Relaxed surfaces of GeAlCo4Fe2 (R-3m)

Miller indices refer to the conventional cell with roughly a = 4.0 Å, c = 19.7 Å. A slab's termination, or an adsorbate's site, needn't be the most stable one. Unless it was free, the lattice is the bulk crystal's, which may come from another functional.

A (11-20) slab (6 Al, 24 Co, 12 Fe and 6 Ge atoms, net moment 68.2 μB), relaxed in r2SCAN:
48
Lattice="6.9554 0 0 2.3185 6.558 0 0 0 24.1793" pbc="T T F"
Ge 0 0 6.955
Al 4.637 3.279 7.017
Co 4.657 0.8 7.126
Fe 2.332 1.662 7.127
Co 6.961 2.431 7.096
Co 2.313 4.127 7.096
Fe 6.942 4.896 7.127
Co 4.617 5.758 7.126
Ge 3.478 0 9.091
Co 1.155 0.806 9.076
Fe 5.805 1.664 9.073
Co 3.482 2.451 9.072
Al 1.159 3.279 9.076
Co 5.792 4.107 9.072
Fe 3.468 4.894 9.073
Co 8.119 5.752 9.076
Ge 0 0 11.092
Co 4.638 0.807 11.089
Fe 2.319 1.67 11.083
Co 6.957 2.445 11.089
Al 4.637 3.279 11.088
Co 2.317 4.113 11.089
Fe 6.954 4.888 11.083
Co 4.636 5.751 11.089
Ge 3.478 0 13.088
Co 1.161 0.807 13.09
Fe 5.797 1.67 13.096
Co 3.479 2.445 13.09
Al 1.159 3.279 13.091
Co 5.795 4.113 13.09
Fe 3.477 4.888 13.096
Co 8.113 5.751 13.09
Ge 0 0 15.088
Co 4.632 0.806 15.104
Fe 2.328 1.664 15.107
Co 6.96 2.451 15.107
Al 4.637 3.279 15.104
Co 2.314 4.107 15.107
Fe 6.946 4.894 15.107
Co 4.641 5.752 15.104
Co 1.179 0.8 17.053
Fe 5.81 1.662 17.052
Co 3.483 2.431 17.083
Co 5.791 4.127 17.083
Fe 3.464 4.896 17.052
Co 8.095 5.758 17.053
Ge 3.478 0 17.225
Al 1.159 3.279 17.162

A (01-18) slab (6 Al, 24 Co, 12 Fe and 6 Ge atoms, net moment 68.1 μB), relaxed in r2SCAN:
48
Lattice="4.0157 0 0 0 11.3583 0 0 0 24.2264" pbc="T T F"
Al 0 0.008 7.032
Ge 0 5.666 6.993
Co 2.008 1.441 7.138
Fe 0 2.863 7.135
Co 2.008 7.066 7.123
Co 2.008 9.919 7.103
Co 2.008 4.288 7.164
Fe 0 8.5 7.176
Fe 2.008 11.341 9.046
Co 0 1.428 9.102
Ge 2.008 2.842 9.111
Co 0 4.266 9.099
Fe 2.008 5.698 9.138
Co 0 7.081 9.094
Al 2.008 8.513 9.104
Co 0 9.947 9.101
Co 2.008 1.406 11.09
Fe 0 2.855 11.129
Co 2.008 4.252 11.108
Al 0 5.687 11.12
Co 2.008 7.115 11.136
Fe 0 8.505 11.085
Co 2.008 9.948 11.116
Ge 0 11.351 11.107
Fe 2.008 0.015 13.141
Co 0 1.405 13.091
Al 2.008 2.833 13.106
Co 0 4.268 13.118
Fe 2.008 5.665 13.098
Co 0 7.114 13.136
Ge 2.008 8.526 13.12
Co 0 9.93 13.11
Al 0 0.006 15.123
Co 2.008 1.439 15.133
Fe 0 2.822 15.088
Co 2.008 4.254 15.128
Ge 0 5.677 15.115
Co 2.008 7.092 15.124
Co 2.008 9.931 15.126
Fe 0 8.537 15.18
Fe 2.008 0.02 17.05
Co 0 1.454 17.103
Co 0 4.232 17.062
Fe 2.008 5.656 17.092
Co 0 7.078 17.088
Co 0 9.959 17.123
Ge 2.008 2.854 17.234
Al 2.008 8.512 17.195

A (0001) slab (4 Al, 16 Co, 8 Fe and 4 Ge atoms, net moment 45.3 μB), relaxed in r2SCAN:
32
Lattice="4.0157 0 0 0 6.9554 0 0 0 27.2559" pbc="T T F"
Ge 0 0.005 7.198
Co 2.008 1.169 7.901
Co 0 4.631 7.953
Fe 2.008 5.805 8.715
Fe 0 2.3 8.766
Co 2.008 3.489 9.41
Co 0 6.945 9.601
Al 2.008 1.171 10.338
Al 0 4.625 10.354
Co 0 2.316 11.18
Co 2.008 5.798 11.183
Fe 2.008 3.481 11.933
Fe 0 6.952 11.989
Co 2.008 1.165 12.81
Co 0 4.631 12.831
Ge 0 2.317 13.632
Ge 2.008 5.798 13.624
Co 2.008 3.483 14.425
Co 0 6.95 14.446
Fe 2.008 1.163 15.267
Fe 0 4.634 15.323
Co 0 2.317 16.072
Co 2.008 5.799 16.076
Al 2.008 3.49 16.902
Al 0 6.944 16.918
Co 2.008 1.17 17.655
Co 0 4.626 17.845
Fe 0 2.309 18.541
Fe 2.008 5.815 18.49
Co 2.008 3.484 19.303
Co 0 6.946 19.355
Ge 2.008 1.154 20.058

A (01-15) slab (8 Al, 32 Co, 16 Fe and 8 Ge atoms, net moment 90.5 μB), relaxed in r2SCAN:
64
Lattice="4.0157 0 0 0 17.5046 0 0 0 24.5632" pbc="T T F"
Al 0 7.344 7.167
Co 2.008 5.926 7.44
Co 0 14.683 7.462
Fe 0 4.591 7.824
Fe 2.008 13.283 7.859
Co 2.008 3.191 8.094
Co 0 11.902 8.117
Ge 0 1.799 8.3
Ge 2.008 10.499 8.27
Co 2.008 0.481 8.742
Co 0 9.236 8.74
Fe 2.008 7.854 8.891
Fe 0 16.592 9.033
Co 2.008 15.234 9.243
Co 0 6.451 9.391
Al 2.008 5.068 9.698
Al 0 13.818 9.687
Co 0 3.668 10.004
Co 2.008 12.412 10.007
Fe 2.008 2.316 10.352
Fe 0 11.068 10.366
Co 2.008 9.669 10.633
Co 0 0.915 10.661
Ge 0 8.294 10.972
Ge 2.008 17.041 10.959
Co 2.008 6.932 11.302
Co 0 15.681 11.309
Fe 0 5.514 11.63
Fe 2.008 14.268 11.586
Co 2.008 4.165 11.969
Co 0 12.927 11.961
Al 0 2.774 12.276
Al 2.008 11.507 12.287
Co 2.008 1.354 12.603
Co 0 10.116 12.594
Fe 2.008 8.768 12.933
Fe 0 0.013 12.977
Co 0 7.349 13.262
Co 2.008 16.105 13.254
Ge 2.008 5.987 13.591
Ge 0 14.744 13.604
Co 0 4.612 13.93
Co 2.008 13.366 13.902
Fe 2.008 3.213 14.197
Fe 0 11.965 14.211
Co 0 1.869 14.556
Co 2.008 10.614 14.559
Al 2.008 0.464 14.876
Al 0 9.213 14.865
Co 2.008 7.83 15.173
Co 0 16.552 15.32
Fe 2.008 15.194 15.53
Fe 0 6.427 15.673
Co 2.008 5.045 15.823
Co 0 13.8 15.822
Ge 0 3.782 16.293
Ge 2.008 12.482 16.263
Co 2.008 2.379 16.446
Co 0 11.09 16.469
Fe 0 0.999 16.704
Fe 2.008 9.69 16.739
Co 0 8.355 17.123
Co 2.008 17.103 17.102
Al 2.008 6.937 17.396
